Relaxed point defects in Y2O3 (Ia-3)

Each is one defect in a periodic cell, named by the atoms that it adds and removes. Nearby atoms may have rearranged, and its site needn't be the most stable one. Unless it was free, the lattice is the bulk crystal's, which may come from another functional.

One O vacancy (O95Y64, charge +2), relaxed in r2SCAN:
159
Lattice="-10.6102 -10.6102 0 -10.6102 0 -10.6102 0 -10.6102 -10.6102" pbc="T T T"
O -12.112 -11.989 -20.176
O -14.874 -14.424 -19.848
O -17.288 -16.957 -19.731
Y -13.608 -15.913 -18.568
Y -12.958 -10.613 -18.603
Y -15.925 -13.264 -18.229
Y -10.611 -7.957 -18.208
O -17.294 -14.872 -17.405
O -14.545 -11.657 -17.409
O -16.891 -19.726 -17.336
O -14.891 -17.398 -17.296
O -11.69 -12.153 -17.317
O -9.2 -9.54 -17.218
O -19.706 -17.288 -16.968
O -14.422 -14.533 -16.964
O -12.089 -9.278 -16.957
Y -18.359 -18.809 -16.088
Y -10.694 -10.778 -16.054
Y -13.276 -18.223 -15.916
Y -15.896 -15.879 -15.904
Y -10.622 -15.907 -15.914
Y -18.57 -13.598 -15.918
Y -13.318 -12.939 -15.898
O -14.474 -19.84 -14.864
O -17.389 -17.257 -14.877
O -12.113 -14.522 -14.86
O -9.123 -11.89 -14.863
O -14.43 -9.235 -14.881
O -11.545 -6.918 -14.554
O -11.663 -17.401 -14.539
O -16.963 -14.401 -14.529
O -14.88 -12.099 -14.531
O -6.843 -9.503 -14.478
O -14.544 -16.963 -14.409
O -19.848 -14.872 -14.427
O -9.233 -14.831 -14.42
O -11.981 -11.629 -14.443
Y -15.925 -18.547 -13.595
Y -10.623 -13.268 -13.591
Y -18.225 -15.883 -13.261
Y -12.925 -15.915 -13.256
Y -13.623 -10.603 -13.269
Y -3.002 -10.61 -13.261
Y -12.925 -5.286 -13.272
Y -8.18 -10.748 -13.189
Y -10.615 -18.562 -12.923
Y -15.92 -13.253 -12.906
Y -5.271 -13.301 -12.925
Y -10.707 -7.849 -12.775
O -12.003 -20.169 -12.103
O -9.237 -16.952 -12.104
O -14.543 -14.867 -12.101
O -6.638 -11.693 -12.093
O -17.301 -11.645 -12.095
O -11.988 -9.556 -12.11
O -9.246 -6.32 -12.09
O -11.654 -14.415 -11.984
O -20.186 -12.103 -11.978
O -9.526 -12.134 -11.975
O -14.874 -9.117 -11.99
O -4.283 -9.118 -11.988
O -6.361 -6.778 -11.995
O -11.656 -3.817 -11.99
O -9.112 -9.218 -11.886
O -12.109 -17.289 -11.651
O -6.781 -14.545 -11.655
O -14.422 -11.981 -11.652
O -3.803 -11.997 -11.658
O -17.418 -14.522 -11.645
O -12.11 -6.672 -11.634
Y -10.622 -21.209 -10.617
Y -7.963 -18.226 -10.615
Y -15.918 -15.902 -10.606
Y -10.62 -15.924 -10.605
Y -13.269 -13.606 -10.61
Y -7.94 -12.961 -10.57
Y -18.568 -12.904 -10.611
Y -15.923 -10.612 -10.614
Y -10.607 -10.635 -10.622
Y -5.281 -10.619 -10.589
Y -13.284 -8.329 -10.591
Y -2.658 -8.287 -10.613
Y -7.947 -7.606 -10.63
Y -15.913 -5.314 -10.615
Y -10.596 -5.265 -10.584
Y -13.263 -3 -10.607
O -9.121 -14.544 -9.565
O -12.088 -11.983 -9.59
O -17.414 -9.232 -9.557
O -6.826 -9.242 -9.604
O -14.405 -6.685 -9.577
O -3.824 -6.679 -9.569
O -9.114 -3.913 -9.557
O -11.63 -9.129 -9.252
O -9.567 -17.419 -9.22
O -14.875 -14.419 -9.229
O -16.971 -12.091 -9.217
O -6.346 -12.105 -9.229
O -1.052 -9.113 -9.217
O -9.567 -6.805 -9.248
O -11.993 -14.87 -9.112
O -9.232 -11.652 -9.131
O -14.527 -9.574 -9.126
O -3.94 -9.559 -9.118
O -6.699 -6.353 -9.13
O -11.987 -4.26 -9.116
O -9.247 -1.01 -9.082
Y -10.616 -13.265 -8.304
Y -15.885 -7.943 -8.344
Y -5.319 -7.949 -8.306
Y -10.607 -2.667 -8.325
Y -8.295 -15.901 -7.973
Y -18.218 -10.624 -7.961
Y -12.911 -10.615 -7.959
Y -7.624 -10.606 -7.958
Y -8.3 -5.307 -7.95
Y -2.997 -5.31 -7.96
Y -10.615 -7.954 -7.614
Y -5.304 -2.661 -7.616
O -14.541 -11.653 -6.793
O -9.241 -9.563 -6.799
O -1.372 -6.373 -6.795
O -11.998 -6.344 -6.794
O -6.69 -4.259 -6.79
O -9.57 -14.426 -6.688
O -11.659 -12.107 -6.691
O -6.36 -9.113 -6.696
O -4.259 -6.811 -6.687
O -9.571 -3.787 -6.678
O -6.807 -11.986 -6.356
O -12.118 -9.231 -6.353
O -3.813 -3.93 -6.352
O -9.126 -6.673 -6.349
O -6.802 -1.37 -6.343
Y -10.594 -15.906 -5.319
Y -13.257 -12.927 -5.313
Y -10.614 -10.608 -5.304
Y -5.323 -10.606 -5.312
Y -7.966 -8.297 -5.305
Y -2.659 -7.638 -5.317
Y -5.3 -5.312 -5.31
Y -7.951 -2.995 -5.309
Y -5.289 -0.028 -5.309
O -9.125 -11.988 -4.257
O -6.794 -6.678 -4.263
O -1.497 -3.959 -4.268
O -9.575 -9.114 -3.928
O -6.346 -3.809 -3.931
O -4.271 -1.495 -3.932
O -12.001 -11.663 -3.815
O -6.689 -9.562 -3.814
O -3.889 -6.359 -3.826
Y -10.611 -13.258 -2.995
Y -5.31 -7.956 -3.001
Y -8.308 -10.603 -2.654
Y -7.617 -5.304 -2.653
O -3.908 -4.282 -1.504
O -6.351 -6.801 -1.382
O -9.127 -9.229 -1.043
